Relaxed surfaces of SrMn3P3O12 (Imma)

Miller indices refer to the conventional cell with roughly a = 10.2 Å, b = 13.9 Å, c = 6.6 Å. A slab's termination, or an adsorbate's site, needn't be the most stable one. Unless it was free, the lattice is the bulk crystal's, which may come from another functional.

A (010) slab with H added as an adsorbate (1 H, 12 Mn, 48 O, 12 P and 4 Sr atoms, net moment 1 μB), relaxed in r2SCAN+U with the first 24 atoms held:
77
Lattice="6.6328 0 0 0 10.303 0 0 0 31.8069" pbc="T T F"
O 6.249 0.002 6.67
P 0.675 0.003 7.74
O 1.667 1.212 7.725
O 1.665 9.096 7.726
Sr 4.069 -0.001 7.875
O 6.532 0.004 9.098
O 3.826 2.221 9.261
Mn 1.623 2.434 9.326
O 6.255 2.948 9.343
O 6.257 7.356 9.341
Mn 1.624 7.864 9.318
O 3.825 8.072 9.252
P 5.026 2.601 10.133
P 5.024 7.697 10.129
O 2.034 3.706 11.122
O 4.674 3.762 11.14
O 4.679 6.528 11.129
O 2.039 6.605 11.119
O 1.33 1.411 11.217
O 5.274 1.428 11.183
O 1.317 8.89 11.209
O 5.261 8.872 11.175
Mn 6.606 10.302 11.164
Mn 3.323 5.152 11.319
P 1.672 2.59 12.19
P 1.668 7.716 12.188
Mn 4.995 2.576 13.005
O 0.492 3.076 13.019
O 0.49 7.226 13.016
Mn 4.99 7.729 13.001
O 2.846 8.15 13.049
O 2.852 2.163 13.053
O 3.039 5.155 13.435
O 0.23 10.301 13.37
Sr 2.628 0 14.636
P 6.001 0 14.62
O 4.909 3.944 14.649
O 4.91 6.361 14.65
O 5.039 1.213 14.667
Sr 0.704 5.154 14.656
P 3.938 5.153 14.676
O 5.037 9.091 14.668
O 0.307 0.001 15.828
O 3.087 5.152 15.937
O 2.83 2.183 16.292
Mn 4.939 2.624 16.33
O 0.449 3.036 16.262
O 0.45 7.267 16.268
Mn 4.939 7.68 16.329
O 2.83 8.119 16.293
P 1.622 2.591 17.127
P 1.623 7.716 17.132
Mn 6.612 0.002 17.875
O 5.251 8.997 18.049
O 5.245 1.306 18.058
O 1.284 1.367 18.076
O 1.29 8.945 18.074
O 1.903 3.671 18.21
Mn 3.371 5.152 18.21
O 1.904 6.638 18.218
O 4.88 3.668 18.366
O 4.871 6.64 18.369
P 5.004 2.351 19.213
P 5.004 7.96 19.211
O 3.761 1.99 19.98
Mn 1.765 2.372 19.966
Sr 6.325 5.164 20.036
Mn 1.77 7.944 19.975
O 3.762 8.331 19.974
O 6.239 2.504 20.104
O 6.241 7.807 20.097
O 3.827 5.128 20.572
O 1.698 3.935 21.274
O 1.698 6.367 21.27
P 2.606 5.157 21.475
O 3.068 5.239 22.997
H 3.657 4.52 23.245

A (010) slab with H added as an adsorbate (1 H, 12 Mn, 48 O, 12 P and 4 Sr atoms, net moment 1 μB), relaxed in r2SCAN+U with the first 24 atoms held:
77
Lattice="6.6328 0 0 0 10.303 0 0 0 31.8069" pbc="T T F"
O 6.249 0.002 6.67
P 0.675 0.003 7.74
O 1.667 1.212 7.725
O 1.665 9.096 7.726
Sr 4.069 -0.001 7.875
O 6.532 0.004 9.098
O 3.826 2.221 9.261
Mn 1.623 2.434 9.326
O 6.255 2.948 9.343
O 6.257 7.356 9.341
Mn 1.624 7.864 9.318
O 3.825 8.072 9.252
P 5.026 2.601 10.133
P 5.024 7.697 10.129
O 2.034 3.706 11.122
O 4.674 3.762 11.14
O 4.679 6.528 11.129
O 2.039 6.605 11.119
O 1.33 1.411 11.217
O 5.274 1.428 11.183
O 1.317 8.89 11.209
O 5.261 8.872 11.175
Mn 6.606 10.302 11.164
Mn 3.323 5.152 11.319
P 1.668 2.594 12.191
P 1.663 7.712 12.188
Mn 4.987 2.567 13.009
O 0.484 3.083 13.014
O 0.481 7.219 13.011
Mn 4.982 7.728 13.006
O 2.845 2.173 13.058
O 2.839 8.14 13.054
O 3.085 5.158 13.369
O 0.269 10.302 13.479
P 3.956 5.151 14.621
O 5.011 1.205 14.666
O 4.902 3.93 14.669
Sr 0.67 5.152 14.679
O 4.908 6.365 14.674
O 5.016 9.085 14.664
Sr 2.587 10.296 14.656
P 5.984 10.297 14.692
O 3.004 5.145 15.811
O 0.165 10.295 15.986
O 0.446 2.938 16.236
O 0.477 7.353 16.249
O 2.814 2.028 16.318
O 2.841 8.271 16.317
Mn 4.963 2.497 16.356
Mn 4.988 7.803 16.37
P 1.625 2.542 17.125
P 1.658 7.755 17.134
Mn 3.366 5.137 17.844
O 1.999 3.83 17.966
O 4.737 6.442 18.037
O 2.045 6.485 17.99
O 4.711 3.787 18.068
Mn 6.543 10.294 18.137
O 1.247 1.59 18.282
O 1.284 8.724 18.282
O 5.115 8.772 18.535
O 5.055 1.436 18.551
P 4.882 2.764 19.279
P 4.933 7.441 19.268
Mn 1.563 3.162 19.92
Mn 1.605 7.235 19.942
O 6.105 3.198 20.112
O 6.147 6.971 20.078
O 3.665 2.919 20.196
O 3.724 7.317 20.193
O 1.789 5.111 20.753
Sr 5.042 5.065 21.568
O 1.581 7.08 22.205
P 1.728 5.418 22.281
H 2.23 7.507 22.773
O 0.448 4.912 22.875
O 3.039 5.15 22.959

A (010) slab with H added as an adsorbate (1 H, 12 Mn, 48 O, 12 P and 4 Sr atoms, net moment 1 μB), relaxed in r2SCAN+U with the first 24 atoms held:
77
Lattice="6.6328 0 0 0 10.303 0 0 0 31.8069" pbc="T T F"
O 6.249 0.002 6.67
P 0.675 0.003 7.74
O 1.667 1.212 7.725
O 1.665 9.096 7.726
Sr 4.069 -0.001 7.875
O 6.532 0.004 9.098
O 3.826 2.221 9.261
Mn 1.623 2.434 9.326
O 6.255 2.948 9.343
O 6.257 7.356 9.341
Mn 1.624 7.864 9.318
O 3.825 8.072 9.252
P 5.026 2.601 10.133
P 5.024 7.697 10.129
O 2.034 3.706 11.122
O 4.674 3.762 11.14
O 4.679 6.528 11.129
O 2.039 6.605 11.119
O 1.33 1.411 11.217
O 5.274 1.428 11.183
O 1.317 8.89 11.209
O 5.261 8.872 11.175
Mn 6.606 10.302 11.164
Mn 3.323 5.152 11.319
P 1.671 2.59 12.19
P 1.667 7.716 12.188
Mn 4.995 2.574 13.005
O 0.491 3.077 13.018
O 0.488 7.225 13.015
Mn 4.99 7.731 13.001
O 2.845 8.149 13.049
O 2.851 2.163 13.053
O 3.034 5.154 13.434
O 0.225 10.301 13.37
Sr 2.623 0.001 14.636
P 5.997 0 14.621
O 4.904 3.943 14.65
O 4.906 6.361 14.648
O 5.036 1.214 14.668
Sr 0.701 5.154 14.655
P 3.936 5.152 14.672
O 5.033 9.091 14.668
O 0.303 0.002 15.83
O 3.082 5.153 15.933
O 2.826 2.181 16.293
Mn 4.936 2.624 16.332
O 0.445 3.034 16.265
O 0.445 7.276 16.259
Mn 4.934 7.68 16.331
O 2.825 8.126 16.288
P 1.618 2.587 17.129
P 1.617 7.72 17.125
Mn 6.607 -0.001 17.877
O 5.239 1.303 18.058
O 1.277 1.364 18.076
O 1.282 8.943 18.076
O 5.248 8.995 18.056
O 1.905 3.664 18.213
Mn 3.364 5.152 18.189
O 1.901 6.639 18.206
O 4.877 3.668 18.372
O 4.869 6.636 18.364
P 4.999 2.35 19.213
P 4.998 7.951 19.211
O 3.755 1.986 19.98
Mn 1.761 2.373 19.967
Mn 1.763 7.917 19.968
O 3.754 8.319 19.974
O 6.231 2.497 20.109
Sr 6.281 5.153 20.091
O 6.23 7.796 20.105
O 3.792 5.16 20.531
O 1.686 3.918 21.319
O 1.678 6.347 21.287
P 2.604 5.139 21.467
O 3.208 5.134 22.944
H 2.618 4.69 23.562

A (010) slab with H added as an adsorbate (1 H, 12 Mn, 48 O, 12 P and 4 Sr atoms, net moment 1 μB), relaxed in r2SCAN+U with the first 24 atoms held:
77
Lattice="6.6328 0 0 0 10.303 0 0 0 31.8069" pbc="T T F"
O 6.249 0.002 6.67
P 0.675 0.003 7.74
O 1.667 1.212 7.725
O 1.665 9.096 7.726
Sr 4.069 -0.001 7.875
O 6.532 0.004 9.098
O 3.826 2.221 9.261
Mn 1.623 2.434 9.326
O 6.255 2.948 9.343
O 6.257 7.356 9.341
Mn 1.624 7.864 9.318
O 3.825 8.072 9.252
P 5.026 2.601 10.133
P 5.024 7.697 10.129
O 2.034 3.706 11.122
O 4.674 3.762 11.14
O 4.679 6.528 11.129
O 2.039 6.605 11.119
O 1.33 1.411 11.217
O 5.274 1.428 11.183
O 1.317 8.89 11.209
O 5.261 8.872 11.175
Mn 6.606 10.302 11.164
Mn 3.323 5.152 11.319
P 1.674 2.59 12.19
P 1.669 7.715 12.187
O 2.855 2.162 13.049
Mn 4.996 2.58 13.011
O 0.494 3.077 13.02
O 0.491 7.226 13.017
Mn 4.992 7.732 13.005
O 2.848 8.149 13.046
O 3.056 5.147 13.413
O 0.243 10.297 13.387
P 6.013 0.002 14.638
Sr 2.62 10.3 14.622
O 5.056 1.221 14.675
O 4.911 3.947 14.67
Sr 0.689 5.159 14.659
P 3.94 5.155 14.662
O 4.895 6.372 14.66
O 5.036 9.1 14.672
O 3.047 5.154 15.895
O 0.299 10.3 15.859
O 2.855 2.131 16.247
O 0.476 3.014 16.256
O 0.419 7.266 16.263
Mn 4.93 7.738 16.344
O 2.792 8.153 16.27
Mn 4.977 2.585 16.354
P 1.673 2.582 17.093
P 1.609 7.698 17.114
Mn 6.583 0.009 17.932
O 2.023 3.771 18.075
Mn 3.324 5.173 18.087
O 1.946 6.501 18.093
O 1.349 1.506 18.17
O 4.641 6.562 18.236
O 1.26 8.769 18.183
O 5.077 8.926 18.244
O 5.212 1.493 18.287
O 4.723 3.844 18.254
P 4.807 7.787 19.234
P 4.955 2.646 19.262
Mn 1.724 2.714 19.879
Mn 1.564 7.576 19.94
O 6.197 3.028 20.122
O 6.034 7.456 20.121
O 3.587 7.986 20.108
O 3.759 2.386 20.165
O 3.213 5.091 20.306
Sr 5.653 5.27 21.239
O 1.384 6.186 21.62
P 2.572 5.229 21.678
O 1.777 3.78 21.948
H 2.291 3.247 22.567
O 3.621 5.364 22.739

A (010) slab with H added as an adsorbate (1 H, 12 Mn, 48 O, 12 P and 4 Sr atoms, net moment 1 μB), relaxed in r2SCAN+U with the first 24 atoms held:
77
Lattice="6.6328 0 0 0 10.303 0 0 0 31.8069" pbc="T T F"
O 6.249 0.002 6.67
P 0.675 0.003 7.74
O 1.667 1.212 7.725
O 1.665 9.096 7.726
Sr 4.069 -0.001 7.875
O 6.532 0.004 9.098
O 3.826 2.221 9.261
Mn 1.623 2.434 9.326
O 6.255 2.948 9.343
O 6.257 7.356 9.341
Mn 1.624 7.864 9.318
O 3.825 8.072 9.252
P 5.026 2.601 10.133
P 5.024 7.697 10.129
O 2.034 3.706 11.122
O 4.674 3.762 11.14
O 4.679 6.528 11.129
O 2.039 6.605 11.119
O 1.33 1.411 11.217
O 5.274 1.428 11.183
O 1.317 8.89 11.209
O 5.261 8.872 11.175
Mn 6.606 10.302 11.164
Mn 3.323 5.152 11.319
P 1.674 2.589 12.19
P 1.669 7.716 12.188
Mn 4.998 2.576 13.005
O 0.495 3.077 13.02
O 0.492 7.226 13.017
Mn 4.992 7.728 13.001
O 2.848 8.151 13.047
O 2.854 2.162 13.052
O 3.042 5.154 13.433
O 0.234 10.301 13.37
Sr 2.63 0.002 14.637
P 6.004 0 14.619
O 4.911 3.943 14.649
O 4.911 6.361 14.649
O 5.042 1.214 14.666
Sr 0.706 5.153 14.658
P 3.941 5.153 14.674
O 5.039 9.091 14.666
O 0.309 0 15.829
O 3.087 5.151 15.933
O 2.835 2.181 16.294
Mn 4.944 2.624 16.331
O 0.454 3.034 16.266
O 0.454 7.273 16.265
Mn 4.944 7.681 16.33
O 2.835 8.122 16.293
P 1.627 2.586 17.13
P 1.627 7.718 17.13
Mn 6.618 0 17.877
O 5.248 1.303 18.056
O 1.291 1.363 18.079
O 1.295 8.944 18.078
O 5.256 8.996 18.056
O 1.911 3.666 18.214
Mn 3.374 5.15 18.192
O 1.907 6.636 18.212
O 4.887 3.667 18.369
O 4.879 6.637 18.363
P 5.01 2.348 19.212
P 5.008 7.953 19.21
O 3.767 1.986 19.98
Mn 1.775 2.376 19.973
Mn 1.775 7.921 19.972
O 3.766 8.318 19.977
O 6.244 2.499 20.104
Sr 6.302 5.15 20.074
O 6.242 7.796 20.103
O 3.804 5.154 20.529
O 1.692 3.936 21.302
O 1.688 6.361 21.303
P 2.616 5.149 21.464
O 3.249 5.149 22.927
H 2.581 5.137 23.619

A (010) slab (12 Mn, 48 O, 12 P and 4 Sr atoms), relaxed in r2SCAN+U with the first 24 atoms held:
76
Lattice="6.6328 0 0 0 10.303 0 0 0 31.8069" pbc="T T F"
O 6.249 0.002 6.67
P 0.675 0.003 7.74
O 1.667 1.212 7.725
O 1.665 9.096 7.726
Sr 4.069 -0.001 7.875
O 6.532 0.004 9.098
O 3.826 2.221 9.261
Mn 1.623 2.434 9.326
O 6.255 2.948 9.343
O 6.257 7.356 9.341
Mn 1.624 7.864 9.318
O 3.825 8.072 9.252
P 5.026 2.601 10.133
P 5.024 7.697 10.129
O 2.034 3.706 11.122
O 4.674 3.762 11.14
O 4.679 6.528 11.129
O 2.039 6.605 11.119
O 1.33 1.411 11.217
O 5.274 1.428 11.183
O 1.317 8.89 11.209
O 5.261 8.872 11.175
Mn 6.606 10.302 11.164
Mn 3.323 5.152 11.319
P 1.672 2.592 12.191
P 1.667 7.714 12.189
Mn 4.995 2.582 13.003
O 0.492 3.079 13.019
O 0.489 7.224 13.016
Mn 4.99 7.722 12.999
O 2.847 8.146 13.048
O 2.853 2.167 13.052
O 0.274 -0.001 13.418
O 3.051 5.156 13.405
Sr 2.621 0.002 14.631
P 6.015 -0.001 14.648
O 5.047 1.211 14.655
O 4.899 3.943 14.653
Sr 0.691 5.152 14.68
P 3.93 5.154 14.659
O 4.9 6.364 14.656
O 5.044 9.093 14.653
O 3.036 5.153 15.887
O 0.263 10.301 15.901
O 2.82 2.075 16.289
Mn 4.949 2.572 16.306
O 0.459 2.987 16.256
O 0.465 7.31 16.26
Mn 4.954 7.734 16.311
O 2.823 8.232 16.292
P 1.64 2.563 17.117
P 1.645 7.741 17.12
Mn 6.621 0 17.988
O 1.983 3.743 18.091
O 4.67 3.725 18.124
Mn 3.339 5.154 18.144
O 1.995 6.564 18.098
O 4.685 6.582 18.133
O 5.269 1.391 18.168
O 1.276 1.451 18.187
O 1.274 8.85 18.19
O 5.264 8.926 18.18
P 4.918 2.551 19.174
P 4.92 7.757 19.18
O 3.689 2.206 19.965
Mn 1.685 2.713 19.979
O 6.117 2.932 20.046
Mn 1.687 7.591 19.99
O 3.686 8.099 19.966
O 6.119 7.383 20.056
O 3.421 5.152 20.211
Sr 5.876 5.146 21.434
O 1.647 3.94 21.574
P 2.64 5.149 21.565
O 1.65 6.359 21.582
O 3.695 5.143 22.64

A (010) slab with CO added as an adsorbate (1 C, 12 Mn, 49 O, 12 P and 4 Sr atoms), relaxed in r2SCAN+U with the first 24 atoms held:
78
Lattice="6.6328 0 0 0 10.303 0 0 0 31.8069" pbc="T T F"
O 6.249 0.002 6.67
P 0.675 0.003 7.74
O 1.667 1.212 7.725
O 1.665 9.096 7.726
Sr 4.069 -0.001 7.875
O 6.532 0.004 9.098
O 3.826 2.221 9.261
Mn 1.623 2.434 9.326
O 6.255 2.948 9.343
O 6.257 7.356 9.341
Mn 1.624 7.864 9.318
O 3.825 8.072 9.252
P 5.026 2.601 10.133
P 5.024 7.697 10.129
O 2.034 3.706 11.122
O 4.674 3.762 11.14
O 4.679 6.528 11.129
O 2.039 6.605 11.119
O 1.33 1.411 11.217
O 5.274 1.428 11.183
O 1.317 8.89 11.209
O 5.261 8.872 11.175
Mn 6.606 10.302 11.164
Mn 3.323 5.152 11.319
P 1.672 2.592 12.191
P 1.667 7.714 12.189
Mn 4.995 2.582 13.002
O 0.492 3.079 13.019
O 0.489 7.223 13.016
Mn 4.989 7.722 12.998
O 2.847 8.147 13.047
O 2.853 2.167 13.052
O 3.048 5.156 13.407
O 0.273 10.301 13.418
Sr 2.62 0.002 14.627
P 6.013 10.302 14.647
O 5.046 1.211 14.654
O 4.897 3.942 14.653
Sr 0.689 5.152 14.677
P 3.929 5.154 14.66
O 4.899 6.363 14.654
O 5.043 9.093 14.654
O 3.038 5.153 15.891
O 0.263 10.3 15.9
O 2.818 2.077 16.288
Mn 4.947 2.573 16.307
O 0.457 2.989 16.256
O 0.462 7.307 16.26
Mn 4.952 7.732 16.311
O 2.821 8.229 16.291
P 1.637 2.564 17.116
P 1.642 7.739 17.119
Mn 6.617 0.001 17.985
O 1.979 3.742 18.093
O 4.67 3.724 18.132
Mn 3.338 5.154 18.15
O 1.992 6.564 18.099
O 4.683 6.585 18.139
O 1.273 1.449 18.183
O 5.262 1.389 18.163
O 1.269 8.849 18.187
O 5.259 8.929 18.175
P 4.914 2.545 19.176
P 4.916 7.764 19.181
O 3.683 2.199 19.964
Mn 1.68 2.708 19.975
Mn 1.681 7.597 19.985
O 3.681 8.107 19.966
O 6.114 2.913 20.051
O 6.116 7.4 20.06
O 3.425 5.152 20.221
Sr 5.873 5.154 21.436
O 1.64 3.938 21.565
P 2.628 5.149 21.565
O 1.64 6.36 21.569
O 3.664 5.147 22.659
C 6.289 5.128 24.34
O 6.325 5.117 25.462

A (010) slab with CO added as an adsorbate (1 C, 12 Mn, 49 O, 12 P and 4 Sr atoms), relaxed in r2SCAN+U with the first 24 atoms held:
78
Lattice="6.6328 0 0 0 10.303 0 0 0 31.8069" pbc="T T F"
O 6.249 0.002 6.67
P 0.675 0.003 7.74
O 1.667 1.212 7.725
O 1.665 9.096 7.726
Sr 4.069 -0.001 7.875
O 6.532 0.004 9.098
O 3.826 2.221 9.261
Mn 1.623 2.434 9.326
O 6.255 2.948 9.343
O 6.257 7.356 9.341
Mn 1.624 7.864 9.318
O 3.825 8.072 9.252
P 5.026 2.601 10.133
P 5.024 7.697 10.129
O 2.034 3.706 11.122
O 4.674 3.762 11.14
O 4.679 6.528 11.129
O 2.039 6.605 11.119
O 1.33 1.411 11.217
O 5.274 1.428 11.183
O 1.317 8.89 11.209
O 5.261 8.872 11.175
Mn 6.606 10.302 11.164
Mn 3.323 5.152 11.319
P 1.672 2.592 12.191
P 1.668 7.714 12.189
Mn 4.995 2.582 13.003
O 0.492 3.078 13.019
O 0.489 7.224 13.016
Mn 4.989 7.722 12.999
O 2.847 8.146 13.047
O 2.853 2.167 13.052
O 3.049 5.156 13.407
O 0.273 10.302 13.419
Sr 2.62 0.002 14.629
P 6.013 10.302 14.648
O 5.045 1.211 14.655
O 4.898 3.942 14.654
Sr 0.691 5.151 14.678
P 3.93 5.154 14.66
O 4.9 6.363 14.655
O 5.043 9.093 14.655
O 3.038 5.154 15.89
O 0.262 10.3 15.901
O 2.818 2.076 16.289
Mn 4.948 2.573 16.307
O 0.457 2.99 16.257
O 0.463 7.307 16.26
Mn 4.953 7.732 16.311
O 2.821 8.23 16.291
P 1.638 2.564 17.117
P 1.642 7.739 17.119
Mn 6.618 0.001 17.986
O 1.981 3.743 18.093
O 4.67 3.724 18.131
Mn 3.339 5.154 18.149
O 1.993 6.563 18.099
O 4.683 6.584 18.138
O 1.273 1.45 18.185
O 5.263 1.389 18.166
O 1.27 8.849 18.188
O 5.259 8.928 18.177
P 4.914 2.547 19.177
P 4.916 7.762 19.182
O 3.682 2.202 19.965
Mn 1.678 2.709 19.975
Mn 1.68 7.596 19.984
O 3.681 8.104 19.966
O 6.113 2.918 20.052
O 6.115 7.396 20.062
O 3.425 5.152 20.219
Sr 5.869 5.154 21.45
O 1.643 3.937 21.568
P 2.631 5.149 21.564
O 1.642 6.361 21.571
O 3.664 5.148 22.659
C 0.213 5.16 24.231
O 0.683 5.165 25.25

A (010) slab with H2O added as an adsorbate (2 H, 12 Mn, 49 O, 12 P and 4 Sr atoms), relaxed in r2SCAN+U with the first 24 atoms held:
79
Lattice="6.6328 0 0 0 10.303 0 0 0 31.8069" pbc="T T F"
O 6.249 0.002 6.67
P 0.675 0.003 7.74
O 1.667 1.212 7.725
O 1.665 9.096 7.726
Sr 4.069 -0.001 7.875
O 6.532 0.004 9.098
O 3.826 2.221 9.261
Mn 1.623 2.434 9.326
O 6.255 2.948 9.343
O 6.257 7.356 9.341
Mn 1.624 7.864 9.318
O 3.825 8.072 9.252
P 5.026 2.601 10.133
P 5.024 7.697 10.129
O 2.034 3.706 11.122
O 4.674 3.762 11.14
O 4.679 6.528 11.129
O 2.039 6.605 11.119
O 1.33 1.411 11.217
O 5.274 1.428 11.183
O 1.317 8.89 11.209
O 5.261 8.872 11.175
Mn 6.606 10.302 11.164
Mn 3.323 5.152 11.319
P 1.672 2.591 12.191
P 1.668 7.714 12.189
Mn 4.995 2.582 13.002
O 0.492 3.078 13.02
O 0.489 7.224 13.016
Mn 4.989 7.722 12.999
O 2.847 8.147 13.047
O 2.853 2.166 13.051
O 0.269 -0.001 13.414
O 3.048 5.156 13.408
Sr 2.621 0.002 14.629
P 6.012 -0.001 14.646
O 5.045 1.211 14.657
O 4.898 3.943 14.652
Sr 0.691 5.152 14.677
P 3.93 5.154 14.661
O 4.9 6.363 14.654
O 5.043 9.092 14.656
O 3.041 5.154 15.893
O 0.267 10.301 15.895
O 2.815 2.086 16.287
Mn 4.945 2.579 16.308
O 0.455 3.001 16.26
O 0.463 7.299 16.263
Mn 4.952 7.727 16.311
O 2.821 8.223 16.289
P 1.637 2.572 17.116
P 1.643 7.734 17.118
Mn 6.612 0.001 17.975
O 1.981 3.746 18.1
O 4.669 3.723 18.141
O 1.995 6.564 18.105
O 4.685 6.582 18.148
O 5.253 1.387 18.154
O 1.269 1.453 18.179
Mn 3.342 5.154 18.165
O 1.269 8.849 18.182
O 5.251 8.928 18.166
P 4.908 2.535 19.177
P 4.913 7.77 19.182
O 3.674 2.188 19.961
Mn 1.668 2.685 19.968
Mn 1.671 7.622 19.976
O 3.675 8.113 19.963
O 6.109 2.889 20.055
O 6.114 7.422 20.063
O 3.46 5.149 20.249
Sr 5.903 5.154 21.448
O 1.635 3.932 21.538
O 1.629 6.358 21.533
P 2.611 5.148 21.556
O 3.592 5.152 22.698
H 4.865 4.984 23.963
O 5.842 5.016 23.958
H 6.18 4.557 24.728

A (010) slab with H2O added as an adsorbate (2 H, 12 Mn, 49 O, 12 P and 4 Sr atoms), relaxed in r2SCAN+U with the first 24 atoms held:
79
Lattice="6.6328 0 0 0 10.303 0 0 0 31.8069" pbc="T T F"
O 6.249 0.002 6.67
P 0.675 0.003 7.74
O 1.667 1.212 7.725
O 1.665 9.096 7.726
Sr 4.069 -0.001 7.875
O 6.532 0.004 9.098
O 3.826 2.221 9.261
Mn 1.623 2.434 9.326
O 6.255 2.948 9.343
O 6.257 7.356 9.341
Mn 1.624 7.864 9.318
O 3.825 8.072 9.252
P 5.026 2.601 10.133
P 5.024 7.697 10.129
O 2.034 3.706 11.122
O 4.674 3.762 11.14
O 4.679 6.528 11.129
O 2.039 6.605 11.119
O 1.33 1.411 11.217
O 5.274 1.428 11.183
O 1.317 8.89 11.209
O 5.261 8.872 11.175
Mn 6.606 10.302 11.164
Mn 3.323 5.152 11.319
P 1.672 2.591 12.191
P 1.668 7.715 12.189
Mn 4.995 2.581 13.002
O 0.492 3.077 13.02
O 0.49 7.225 13.017
Mn 4.99 7.725 12.998
O 2.848 8.148 13.047
O 2.854 2.165 13.051
O 3.044 5.157 13.411
O 0.27 10.3 13.414
Sr 2.622 0.002 14.634
O 4.898 3.945 14.649
P 6.015 10.301 14.647
O 5.048 1.211 14.657
Sr 0.693 5.151 14.672
P 3.929 5.156 14.662
O 4.9 6.364 14.651
O 5.044 9.092 14.658
O 3.044 5.157 15.898
O 0.271 10.299 15.894
O 2.826 2.109 16.277
Mn 4.954 2.586 16.3
O 0.462 3.016 16.26
O 0.467 7.282 16.268
Mn 4.958 7.721 16.309
O 2.827 8.204 16.288
P 1.645 2.58 17.115
P 1.648 7.724 17.122
Mn 0.001 0.003 17.985
O 1.288 1.432 18.145
O 5.289 1.392 18.143
O 1.977 3.728 18.127
O 4.653 3.716 18.143
O 1.99 6.572 18.133
Mn 3.321 5.153 18.172
O 4.667 6.605 18.158
O 1.279 8.858 18.162
O 5.276 8.942 18.162
P 4.919 2.531 19.17
P 4.914 7.791 19.18
O 3.699 2.126 19.953
Mn 1.656 2.578 20.025
Mn 1.658 7.701 20.025
O 3.686 8.193 19.957
O 6.105 2.91 20.055
O 6.099 7.422 20.074
O 3.48 5.156 20.219
H 2.661 0.052 20.274
O 1.783 0.1 20.691
Sr 5.891 5.156 21.381
O 1.674 3.933 21.544
P 2.659 5.146 21.548
O 1.666 6.357 21.547
H 1.971 0.084 21.638
O 3.699 5.149 22.641
